Relaxed point defects in Ca4Zr3O10 (Pbca)

Each is one defect in a periodic cell, named by the atoms that it adds and removes. Nearby atoms may have rearranged, and its site needn't be the most stable one. Unless it was free, the lattice is the bulk crystal's, which may come from another functional.

Ca in place of one O atom (Ca65O159Zr48, charge +4), loosely relaxed in r2SCAN:
272
Lattice="0 11.5823 0 -11.2293 5.7911 0 0 0 27.8279" pbc="T T T"
O -1.176 1.67 0.455
O -7.283 4.554 0.454
O -1.696 4.564 0.488
O -6.774 7.458 0.477
O -1.146 7.463 0.479
O -7.298 10.345 0.481
O -1.668 10.363 0.507
O -6.782 13.244 0.464
O -3.511 2.605 1.92
Ca -5.771 3.196 1.934
Ca -0.109 3.167 1.872
Ca -8.367 6.032 1.883
Ca -2.731 6.102 1.935
Ca -5.65 8.944 1.911
Ca -0.101 8.982 1.935
Ca -8.346 11.838 1.919
O -4.996 5.568 1.968
O -9.072 8.378 2.014
O -3.364 8.466 2.028
O -10.638 11.318 1.986
O -5.022 11.287 1.992
Ca -2.74 11.835 1.967
O -9.066 14.204 1.991
O -10.649 5.576 2.053
O -7.335 4.632 3.536
O -6.762 13.271 3.523
O -1.156 1.763 3.553
O -1.681 4.557 3.646
O -1.092 7.55 3.61
O -6.7 7.575 3.591
O -7.35 10.408 3.619
O -1.689 10.485 3.676
Zr -3.013 2.884 3.857
Zr -5.595 5.804 3.935
Zr -8.449 8.662 3.93
Zr -11.221 11.595 3.935
Zr -11.193 5.806 4.014
Zr -2.826 8.692 4.035
Zr -5.619 11.53 3.986
Zr -8.437 14.397 3.951
O -4.64 4.005 4.295
O -3.898 6.95 4.446
O -10.074 9.887 4.408
O -3.951 12.716 4.377
O -4.504 9.833 4.466
O -9.584 12.758 4.471
O -10.108 15.675 4.527
O -9.489 6.938 4.577
Ca -0.503 2.965 5.366
Ca -8.191 5.205 5.673
Ca -5.704 8.349 5.777
Ca -0.045 8.299 5.774
Ca -8.376 11.266 5.772
Ca -2.739 11.351 5.793
Ca -5.606 14.1 5.842
O -2.579 3.127 5.948
Ca -2.8 5.461 5.864
O -0.529 5.862 6
O -6.097 6.017 5.967
O -2.216 9.015 6.032
O -6.143 11.778 5.993
O -7.83 14.569 5.954
O -0.475 0.605 6.104
O -8.049 8.825 6.075
Ca -9.747 7.354 6.834
O -9.017 5.527 7.759
O -3.343 11.785 7.944
O -5.072 3.194 7.952
O -3.329 6.158 7.967
O -5.311 8.953 7.985
O -8.858 11.546 7.99
O -10.76 14.423 7.97
Ca -2.876 2.545 8.084
Ca -5.547 5.523 8.118
Ca -2.935 8.47 8.102
Ca -0.138 11.023 8.103
Ca -5.549 11.325 8.141
Ca -8.45 14.251 8.102
Ca -11.139 11.665 8.169
Ca -7.819 8.857 8.277
O -1.438 4.152 9.106
O -9.617 7.778 9.247
O -1.124 1.27 9.331
O -6.757 12.857 9.432
O -7.284 4.172 9.503
O -6.804 7.071 9.462
O -1.675 9.882 9.476
O -1.087 6.98 9.727
Zr -8.448 5.814 9.779
Zr -5.605 2.928 9.925
Zr -2.763 5.79 9.924
O -7.113 10.045 9.906
Zr -2.753 11.629 9.945
Zr -0.063 2.954 10.013
Zr -0.009 8.715 10.019
Zr -8.377 11.68 10.023
Zr -5.492 8.701 10.093
O -4.477 4.686 10.34
O -3.883 13.377 10.347
O -10.224 16.379 10.281
O -3.819 7.559 10.38
O -10.095 10.436 10.36
O -4.413 10.441 10.385
O -9.479 13.424 10.369
O -7.972 5.658 11.826
O -0.576 2.587 11.862
O -2.156 5.419 11.899
O -2.206 11.373 11.936
O -6.194 14.268 11.929
Ca -5.626 6.002 12.007
O -6.178 8.358 11.978
O -0.558 8.519 11.988
Ca -2.819 9.011 12.045
O -7.837 11.484 12.015
Ca -11.167 11.907 12.012
Ca -5.524 11.884 11.993
Ca -8.455 14.818 12.04
Ca -2.919 3.149 12.091
Ca -11.209 5.984 12.125
Ca -8.354 9.129 12.09
O -9.55 7.524 13.341
O -4.47 10.373 13.45
O -4.468 4.579 13.455
O -3.896 7.487 13.472
O -10.091 10.396 13.457
O -9.532 13.321 13.512
O -3.974 13.251 13.483
O -10.087 16.181 13.536
Zr -8.433 5.835 13.928
Zr -2.797 5.771 13.924
Zr -11.194 8.687 13.968
Zr -5.569 8.661 13.979
Zr -8.431 11.614 14.007
Zr -2.816 11.567 13.976
Zr -11.209 14.46 14.008
Zr -5.628 14.468 13.962
O -1.066 1.113 14.305
O -1.71 3.977 14.314
O -7.332 4.06 14.268
O -6.693 6.908 14.344
O -1.07 6.892 14.327
O -7.323 9.806 14.3
O -1.712 9.813 14.368
O -6.731 12.745 14.435
O -5.028 3.163 15.915
Ca -5.661 5.512 15.95
O -3.371 6.006 15.895
O -9.024 6.085 15.885
O -10.614 8.92 15.896
O -5.004 8.932 15.926
O -3.401 11.838 15.921
Ca -8.349 14.215 15.935
Ca -2.757 2.622 15.958
Ca -0.078 5.496 15.967
Ca -8.328 8.421 15.968
Ca -2.734 8.378 15.968
Ca -5.672 11.303 15.986
Ca -0.055 11.291 15.95
O -9.047 11.843 15.954
O -10.624 14.724 15.954
O -1.104 1.168 17.472
O -7.315 4.078 17.458
O -1.684 4.066 17.466
O -6.725 6.973 17.47
O -1.107 6.963 17.483
O -7.301 9.872 17.477
O -1.704 9.852 17.495
O -6.729 12.759 17.504
Zr -5.619 2.932 17.95
Zr -8.422 5.828 17.934
Zr -2.803 5.816 17.949
Zr -11.228 8.709 17.956
Zr -5.613 8.721 17.964
Zr -0.003 8.717 17.975
Zr -8.427 11.624 17.974
Zr -2.8 11.615 17.955
O -4.508 4.655 18.336
O -3.907 7.545 18.328
O -9.523 7.551 18.337
O -4.511 10.449 18.346
O -3.913 13.345 18.328
O -10.122 16.239 18.34
O -10.121 10.431 18.352
O -9.539 13.331 18.4
Ca -5.65 6.131 19.749
Ca -0.029 0.341 19.76
Ca -2.781 3.236 19.753
Ca -0.033 6.135 19.759
Ca -8.39 9.028 19.758
Ca -2.783 9.037 19.757
Ca -5.646 11.938 19.758
Ca -8.39 14.838 19.761
O -0.562 2.646 19.9
O -2.249 5.54 19.902
O -7.87 5.565 19.891
O -6.169 8.439 19.91
O -0.576 8.446 19.923
O -7.855 11.328 19.92
O -2.25 11.35 19.91
O -6.172 14.255 19.907
O -3.378 2.631 21.836
O -5.063 5.538 21.842
O -8.997 8.425 21.845
O -10.671 11.322 21.847
O -5.066 11.322 21.848
O -8.988 14.224 21.845
O -10.669 5.527 21.85
O -3.372 8.435 21.85
Ca -5.587 3.229 22.024
Ca -8.459 6.126 22.013
Ca -2.849 6.13 22.01
Ca -11.207 9.019 22.015
Ca -5.584 9.02 22.021
Ca -8.462 11.918 22.02
Ca -2.853 11.911 22.023
Ca -11.203 14.806 22.026
O -1.12 1.723 23.4
O -7.322 4.625 23.401
O -1.704 4.619 23.375
O -6.739 7.521 23.391
O -1.122 7.516 23.406
O -7.325 10.413 23.408
O -1.705 10.415 23.407
O -6.735 13.312 23.414
Zr -0.009 0.009 23.811
Zr -2.816 2.91 23.799
Zr -5.627 5.807 23.807
Zr -0.013 5.798 23.809
Zr -8.433 8.696 23.807
Zr -2.812 8.696 23.817
Zr -5.628 11.591 23.815
Zr -8.433 14.491 23.81
O -4.522 4.038 24.254
O -9.539 6.935 24.274
O -3.924 6.938 24.27
O -10.137 9.828 24.273
O -4.516 9.831 24.273
O -9.541 12.725 24.263
O -3.924 12.727 24.257
O -10.137 15.619 24.277
O -2.205 3.129 25.819
Ca -8.499 5.485 25.817
Ca -2.898 5.486 25.816
O -6.23 6.037 25.829
O -0.623 6.01 25.835
Ca -11.17 8.375 25.809
Ca -5.561 8.391 25.818
O -7.846 8.903 25.846
O -2.207 8.926 25.847
Ca -8.497 11.272 25.806
Ca -2.887 11.278 25.799
O -6.231 11.789 25.839
O -0.607 11.805 25.849
Ca -11.171 14.167 25.82
Ca -5.569 14.161 25.802
O -7.844 14.703 25.839
O -4.512 4.039 27.336
O -3.946 12.711 27.341
O -9.535 6.895 27.415
O -3.921 6.93 27.403
O -10.156 9.784 27.42
O -4.518 9.801 27.404
O -9.55 12.695 27.374
O -10.147 15.598 27.427
Zr -2.835 2.864 27.764
Zr -5.62 5.767 27.788
Zr -0.024 5.76 27.794
Zr -8.428 8.655 27.806
Zr -2.807 8.672 27.811
Zr -5.621 11.556 27.814
Zr -0.023 11.562 27.81
Zr -8.445 14.436 27.796

Ca in place of one O atom (Ca65O159Zr48, charge +3, atomic moments summing to 0.3 μB), loosely relaxed in r2SCAN:
272
Lattice="0 11.5823 0 -11.2293 5.7911 0 0 0 27.8279" pbc="T T T"
O -1.684 4.617 0.434
O -6.745 7.507 0.44
O -7.304 10.408 0.433
O -6.745 13.302 0.446
O -1.137 1.713 0.467
O -7.285 4.608 0.46
O -1.133 7.506 0.461
O -1.675 10.404 0.483
O -3.414 2.702 1.949
Ca -5.697 3.211 1.928
Ca -0.059 3.189 1.926
Ca -8.351 6.099 1.922
Ca -2.744 6.113 1.902
Ca -5.666 8.983 1.897
Ca -0.062 8.985 1.924
Ca -8.381 11.897 1.901
Ca -2.762 11.906 1.923
O -10.64 5.572 2.02
O -5.007 5.573 1.985
O -9.026 8.445 1.986
O -3.381 8.476 2.02
O -5.026 11.333 1.971
O -10.644 11.353 1.981
O -9.036 14.259 1.984
O -7.374 10.493 3.54
O -6.751 13.374 3.532
O -1.122 1.789 3.622
O -7.336 4.701 3.577
O -1.737 4.717 3.551
O -6.691 7.615 3.556
O -1.065 7.622 3.612
O -1.753 10.545 3.645
Zr -2.851 2.976 3.921
Zr -5.686 11.599 3.936
Zr -11.197 5.789 3.989
Zr -5.603 5.83 3.982
Zr -8.427 8.698 3.981
Zr -2.805 8.708 4
Zr -11.225 11.579 3.964
Zr -8.435 14.491 3.973
O -4.053 12.901 4.287
O -10.123 9.883 4.407
O -4.493 4.144 4.463
O -9.559 7.007 4.468
O -3.924 7.039 4.483
O -4.448 9.971 4.471
O -9.558 12.786 4.452
O -10.139 15.671 4.461
Ca -2.919 11.544 5.518
Ca -0.103 2.611 5.663
Ca -5.636 8.413 5.747
Ca -8.335 5.466 5.752
Ca -2.793 5.451 5.819
Ca -8.378 11.293 5.809
Ca -11.174 14.034 5.753
Ca -5.666 14.181 5.786
O -2.3 3.094 5.951
O -0.557 5.99 5.984
O -6.152 6.106 5.956
O -7.854 9 5.964
O -6.135 11.859 5.962
O -7.885 14.738 5.972
O -0.509 0.316 6.094
O -2.235 8.925 6.058
Ca -1.392 10.366 7.415
O -5.078 3.132 7.932
O -8.533 6.018 7.93
O -3.259 11.709 7.867
O -9.002 11.898 7.915
O -10.761 14.928 7.894
O -3.413 5.961 7.952
O -5.213 8.869 7.961
Ca -2.851 2.556 8.069
Ca -5.653 5.456 8.06
Ca -3.048 8.154 8.142
Ca -8.091 8.299 8.074
Ca -5.532 11.241 8.057
Ca -11.214 11.367 8.123
Ca -8.489 14.234 8.087
Ca -10.647 6.086 8.299
O -1.573 4.107 9.287
O -1.144 1.245 9.396
O -1.137 7.019 9.451
O -1.813 9.791 9.539
O -6.702 12.73 9.455
O -7.298 4.027 9.558
O -7.321 9.851 9.565
O -6.625 6.942 9.656
Zr -2.781 5.737 9.933
Zr -0.009 8.748 9.923
Zr -8.392 11.603 9.879
Zr -5.605 14.447 9.912
Zr -8.26 5.763 10.039
Zr -5.587 8.721 10.021
Zr -2.807 11.612 9.993
Zr -0.068 2.941 10.088
O -9.579 7.524 10.128
O -10.156 10.441 10.262
O -9.537 13.38 10.301
O -3.865 13.352 10.331
O -10.117 16.324 10.305
O -4.455 4.606 10.389
O -3.875 7.541 10.354
O -4.526 10.498 10.358
O -0.654 2.625 11.932
O -2.147 5.502 11.906
O -0.553 8.497 11.917
Ca -8.462 9.016 11.945
O -2.174 11.345 11.924
O -7.876 11.382 11.911
O -6.178 14.211 11.935
Ca -2.959 3.188 12.046
O -7.748 5.525 11.984
Ca -11.135 6.039 12.042
Ca -5.477 6.094 11.975
O -6.215 8.467 11.971
Ca -2.822 8.972 11.977
Ca -11.111 11.929 11.964
Ca -5.589 11.868 12.019
Ca -8.454 14.722 11.991
O -9.555 7.472 13.372
O -3.924 7.476 13.439
O -10.087 10.363 13.409
O -4.451 4.581 13.462
O -4.459 10.381 13.459
O -9.553 13.274 13.454
O -3.94 13.267 13.488
O -10.055 16.166 13.466
Zr -2.775 5.779 13.94
Zr -8.403 5.788 13.98
Zr -11.193 8.671 13.983
Zr -5.585 8.674 13.967
Zr -8.429 11.562 13.951
Zr -2.804 11.567 13.961
Zr -11.201 14.476 13.958
Zr -5.619 14.47 13.958
O -1.079 6.929 14.338
O -1.079 1.131 14.358
O -7.308 4.034 14.388
O -1.674 4.025 14.371
O -6.713 6.944 14.407
O -7.299 9.832 14.356
O -1.684 9.824 14.361
O -6.722 12.714 14.354
Ca -2.738 2.602 15.947
O -5.005 3.134 15.922
O -3.376 6.033 15.905
O -9.031 6.059 15.922
O -10.59 8.925 15.913
O -4.991 8.935 15.93
Ca -5.675 11.294 15.944
O -9.03 11.817 15.916
O -3.391 11.817 15.922
O -10.615 14.722 15.923
Ca -5.655 5.5 15.961
Ca -0.072 5.498 15.953
Ca -8.305 8.399 15.966
Ca -2.717 8.395 15.951
Ca -0.067 11.284 15.963
Ca -8.346 14.175 15.958
O -1.099 1.166 17.487
O -7.31 4.06 17.489
O -1.682 4.059 17.479
O -6.715 6.959 17.492
O -1.099 6.957 17.482
O -7.294 9.856 17.49
O -1.688 9.851 17.488
O -6.72 12.748 17.478
Zr -5.609 2.92 17.95
Zr -8.414 5.819 17.957
Zr -2.796 5.816 17.95
Zr -11.218 8.71 17.96
Zr -5.596 8.716 17.963
Zr -8.417 11.607 17.952
Zr -2.798 11.609 17.96
Zr -11.219 14.504 17.959
O -4.5 4.646 18.34
O -9.52 7.54 18.368
O -3.902 7.536 18.356
O -10.113 10.431 18.357
O -4.491 10.432 18.375
O -9.52 13.33 18.356
O -3.909 13.328 18.356
O -10.114 16.227 18.358
Ca -0.019 0.349 19.76
Ca -2.771 3.24 19.753
Ca -5.639 6.135 19.753
Ca -0.023 6.136 19.755
Ca -8.379 9.034 19.76
Ca -2.766 9.035 19.758
Ca -5.641 11.931 19.757
Ca -8.382 14.825 19.757
O -0.556 2.655 19.908
O -7.853 5.548 19.911
O -2.237 5.543 19.905
O -6.166 8.44 19.914
O -0.555 8.438 19.911
O -7.855 11.341 19.909
O -2.228 11.339 19.913
O -6.169 14.236 19.908
O -3.369 2.645 21.836
O -10.66 5.538 21.848
O -5.043 5.544 21.841
O -8.988 8.433 21.841
O -3.364 8.441 21.847
O -10.657 11.337 21.841
O -5.044 11.33 21.841
O -8.984 14.231 21.843
Ca -5.577 3.242 22.014
Ca -8.45 6.136 22.015
Ca -2.835 6.139 22.01
Ca -11.193 9.034 22.014
Ca -5.574 9.029 22.017
Ca -8.45 11.93 22.014
Ca -2.836 11.926 22.015
Ca -11.193 14.821 22.016
O -1.11 1.735 23.384
O -7.305 4.633 23.389
O -1.688 4.633 23.376
O -6.727 7.527 23.386
O -1.11 7.531 23.391
O -7.305 10.421 23.381
O -1.695 10.427 23.398
O -6.725 13.321 23.389
Zr 0.001 0.024 23.809
Zr -2.802 2.923 23.8
Zr -5.612 5.816 23.807
Zr -8.418 8.712 23.805
Zr -2.804 8.71 23.812
Zr -11.227 11.608 23.805
Zr -5.614 11.606 23.804
Zr -8.419 14.504 23.808
O -4.51 4.047 24.253
O -9.526 6.947 24.265
O -3.907 6.946 24.265
O -10.125 9.842 24.257
O -4.509 9.841 24.266
O -9.521 12.737 24.262
O -3.909 12.738 24.253
O -10.126 15.631 24.264
O -2.191 3.145 25.814
Ca -8.484 5.511 25.819
Ca -2.875 5.505 25.822
O -6.21 6.043 25.827
O -0.603 6.046 25.824
Ca -11.153 8.396 25.808
Ca -5.555 8.4 25.822
O -7.829 8.928 25.826
O -2.202 8.941 25.839
Ca -8.487 11.29 25.82
Ca -2.877 11.296 25.805
O -6.217 11.828 25.822
O -0.603 11.83 25.838
Ca -11.159 14.191 25.817
Ca -5.554 14.191 25.808
O -7.826 14.734 25.83
O -4.504 4.054 27.354
O -9.531 6.935 27.394
O -3.905 6.947 27.406
O -10.133 9.832 27.385
O -4.515 9.829 27.393
O -9.526 12.732 27.388
O -3.913 12.732 27.373
O -10.133 15.63 27.399
Zr -0.008 0.006 27.806
Zr -2.805 2.902 27.779
Zr -5.611 5.792 27.802
Zr -0.008 5.791 27.794
Zr -8.424 8.69 27.807
Zr -2.799 8.701 27.808
Zr -5.621 11.589 27.797
Zr -8.422 14.485 27.803

Ca in place of one Zr atom (Ca65O160Zr47, charge -2), loosely relaxed in r2SCAN:
272
Lattice="0 11.5823 0 -11.2293 5.7911 0 0 0 27.8279" pbc="T T T"
Ca 0.001 0 0.001
Zr -2.801 2.904 0.009
Zr 0 5.791 0
Zr -2.817 8.708 0.015
Zr -5.608 11.58 0.009
O -1.731 4.686 0.41
O -1.119 7.519 0.425
O -1.168 1.874 0.493
O -7.302 4.61 0.462
O -6.702 7.538 0.462
O -7.283 10.435 0.465
O -1.823 10.351 0.543
O -6.706 13.293 0.473
Ca -8.365 6.075 1.95
Ca -0.065 9.039 1.878
Ca -8.358 11.884 1.946
O -3.447 2.696 2.017
Ca -5.711 3.205 1.967
Ca -0.05 3.19 1.977
O -5.032 5.551 2.007
Ca -2.759 6.088 1.956
O -9.006 8.442 2.013
O -3.445 8.391 2.014
Ca -5.694 8.996 1.972
O -10.64 11.343 2.006
O -4.98 11.347 2.007
Ca -2.685 11.908 1.962
O -9.009 14.23 2.021
O -10.541 5.481 2.157
O -1.095 1.783 3.594
O -7.338 4.679 3.59
O -1.722 4.685 3.578
O -6.699 7.58 3.598
O -1.076 7.589 3.563
O -7.328 10.474 3.577
O -1.725 10.473 3.623
O -6.701 13.366 3.599
Zr -2.813 2.896 4.007
Zr -5.615 5.79 4.015
Zr -0.003 5.8 4.005
Zr -8.426 8.682 4.018
Zr -2.806 8.684 3.993
Zr -5.604 11.582 4.001
Zr -8.435 14.477 4.024
Zr -11.205 17.358 4.022
O -4.491 4.102 4.491
O -9.553 7.018 4.537
O -3.931 6.983 4.478
O -10.102 9.894 4.468
O -4.492 9.878 4.458
O -9.554 12.784 4.489
O -3.931 12.786 4.486
O -10.073 15.685 4.593
Ca -0.042 2.563 5.808
Ca -8.386 5.454 5.823
Ca -2.779 5.465 5.812
Ca -5.641 8.365 5.806
Ca -0.053 8.359 5.82
Ca -2.764 11.249 5.808
Ca -8.375 11.264 5.803
Ca -5.638 14.139 5.812
O -2.245 3.178 5.997
O -6.184 6.069 6.003
O -0.576 6.06 5.994
O -2.261 8.934 5.998
O -7.839 8.979 6.001
O -6.168 11.838 5.995
O -0.591 11.871 6.04
O -7.822 14.732 6.009
O -5.042 3.145 7.939
O -8.976 6.041 7.943
O -3.372 6.041 7.939
O -10.664 8.938 7.935
O -5.055 8.935 7.938
O -8.982 11.83 7.933
O -3.375 11.828 7.94
O -10.666 14.723 7.939
Ca -2.829 2.549 8.071
Ca -5.585 5.45 8.076
Ca -8.449 8.348 8.068
Ca -2.842 8.347 8.082
Ca -11.198 11.242 8.072
Ca -5.586 11.238 8.076
Ca -8.45 14.137 8.077
Ca -11.194 17.037 8.081
O -1.107 1.158 9.486
O -7.31 4.052 9.48
O -1.698 4.052 9.476
O -6.716 6.946 9.486
O -1.104 6.947 9.479
O -7.316 9.841 9.481
O -1.699 9.842 9.485
O -6.72 12.74 9.478
Zr -8.418 5.774 9.902
Zr -2.805 5.772 9.898
Zr -11.226 8.669 9.897
Zr -5.614 8.669 9.901
Zr -8.421 11.565 9.897
Zr -2.807 11.564 9.898
Zr -11.227 14.461 9.899
Zr -5.61 14.46 9.897
O -4.51 4.642 10.361
O -9.521 7.539 10.361
O -3.906 7.539 10.36
O -10.127 10.435 10.358
O -4.513 10.433 10.361
O -9.521 13.329 10.36
O -3.907 13.328 10.364
O -10.122 16.222 10.365
O -0.602 2.654 11.922
Ca -2.873 3.193 11.924
O -7.814 5.545 11.925
O -2.201 5.545 11.923
Ca -11.161 6.089 11.923
Ca -5.545 6.089 11.923
O -6.22 8.442 11.924
O -0.604 8.44 11.923
Ca -8.489 8.985 11.924
Ca -2.873 8.986 11.923
O -7.817 11.337 11.922
O -2.202 11.336 11.924
Ca -11.16 11.88 11.922
Ca -5.546 11.881 11.923
O -6.217 14.233 11.922
Ca -8.487 14.776 11.924
O -4.5 4.629 13.46
O -9.535 7.524 13.46
O -3.921 7.524 13.458
O -10.114 10.419 13.458
O -4.501 10.419 13.458
O -9.535 13.315 13.459
O -3.92 13.316 13.46
O -10.116 16.211 13.461
Zr -5.614 2.895 13.913
Zr 0.001 2.895 13.913
Zr -8.421 5.79 13.914
Zr -2.807 5.79 13.913
Zr -5.614 8.686 13.913
Zr 0 8.686 13.913
Zr -8.422 11.581 13.913
Zr -2.807 11.581 13.913
O -1.113 1.162 14.366
O -7.308 4.056 14.367
O -1.694 4.057 14.367
O -6.728 6.953 14.368
O -1.114 6.953 14.369
O -7.308 9.849 14.368
O -1.693 9.848 14.367
O -6.729 12.744 14.366
Ca -2.742 2.596 15.901
O -5.011 3.139 15.905
Ca -5.682 5.491 15.901
Ca -0.068 5.492 15.903
O -9.026 6.035 15.903
O -3.412 6.035 15.905
Ca -8.356 8.386 15.902
Ca -2.74 8.386 15.902
O -10.625 8.932 15.903
O -5.009 8.93 15.903
Ca -5.684 11.283 15.902
Ca -0.067 11.282 15.902
O -9.027 11.826 15.904
O -3.414 11.827 15.902
Ca -8.356 14.179 15.901
O -10.627 14.718 15.905
O -1.106 1.149 17.462
O -7.322 4.043 17.462
O -1.708 4.043 17.466
O -6.715 6.938 17.465
O -1.102 6.936 17.469
O -7.323 9.832 17.466
O -1.707 9.833 17.466
O -6.718 12.729 17.465
Zr -5.619 2.912 17.93
Zr -0.002 2.911 17.927
Zr -8.42 5.807 17.928
Zr -2.808 5.807 17.929
Zr -5.614 8.703 17.926
Zr -0.003 8.702 17.929
Zr -8.423 11.6 17.929
Zr -2.809 11.598 17.925
O -4.508 4.631 18.349
O -9.529 7.529 18.341
O -3.913 7.53 18.346
O -10.124 10.424 18.347
O -4.511 10.426 18.341
O -3.918 13.318 18.348
O -10.121 16.213 18.34
O -9.531 13.319 18.351
Ca -0.034 0.335 19.746
Ca -8.387 9.024 19.744
Ca -2.78 3.234 19.751
Ca -5.642 6.133 19.751
Ca -0.031 6.13 19.755
Ca -2.78 9.023 19.759
Ca -5.643 11.922 19.751
Ca -8.4 14.822 19.756
O -0.563 2.649 19.887
O -7.853 5.544 19.886
O -2.247 5.542 19.893
O -6.174 8.437 19.888
O -0.564 8.434 19.891
O -7.856 11.33 19.888
O -2.252 11.331 19.884
O -6.187 14.227 19.888
O -3.408 2.64 21.82
O -10.637 5.501 21.787
O -5.062 5.533 21.833
O -8.967 8.439 21.829
O -3.392 8.392 21.826
O -10.652 11.312 21.834
O -5.045 11.305 21.825
O -8.983 14.194 21.83
Ca -5.592 3.232 22.015
Ca -8.464 6.123 22.018
Ca -2.853 6.107 22.024
Ca -11.176 9.012 22.007
Ca -5.589 9.007 22.021
Ca -8.45 11.907 22.015
Ca -2.842 11.918 22.003
Ca -11.187 14.808 22.019
O -1.157 1.686 23.233
O -7.299 4.585 23.342
O -1.675 4.586 23.34
O -7.297 10.388 23.347
O -1.674 10.351 23.287
O -6.738 13.27 23.338
O -6.737 7.494 23.369
O -1.129 7.476 23.356
Zr -0.025 0.014 23.805
Zr -2.795 2.893 23.805
Zr -5.625 5.789 23.826
Zr -8.423 8.689 23.834
Zr -2.804 8.69 23.808
Zr -11.225 11.572 23.822
Zr -5.613 11.581 23.813
Zr -8.417 14.475 23.821
O -4.528 4.005 24.229
O -9.504 6.898 24.201
O -4.531 9.789 24.228
O -9.507 12.687 24.25
O -3.889 12.691 24.239
O -10.135 15.588 24.234
O -3.901 6.896 24.25
O -10.153 9.782 24.264
O -0.687 11.889 25.67
O -2.221 3.141 25.808
O -6.25 6.023 25.82
O -0.589 6.03 25.822
O -2.225 8.929 25.813
O -7.783 8.982 25.813
O -6.198 11.821 25.82
O -7.783 14.677 25.811
Ca -8.545 5.465 25.864
Ca -2.872 5.489 25.882
Ca -11.163 8.333 25.95
Ca -5.535 8.375 25.854
Ca -8.471 11.284 25.874
Ca -2.861 11.298 25.886
Ca -11.179 14.184 25.854
Ca -5.518 14.167 25.861
O -9.412 7.027 27.275
O -10.063 15.499 27.336
O -4.525 4.078 27.356
O -3.949 6.938 27.362
O -4.531 9.832 27.367
O -10.11 9.855 27.402
O -9.499 12.687 27.417
O -3.928 12.762 27.369
Zr -5.623 5.791 27.818
Zr -8.413 8.663 27.812
Zr -8.429 14.469 27.819
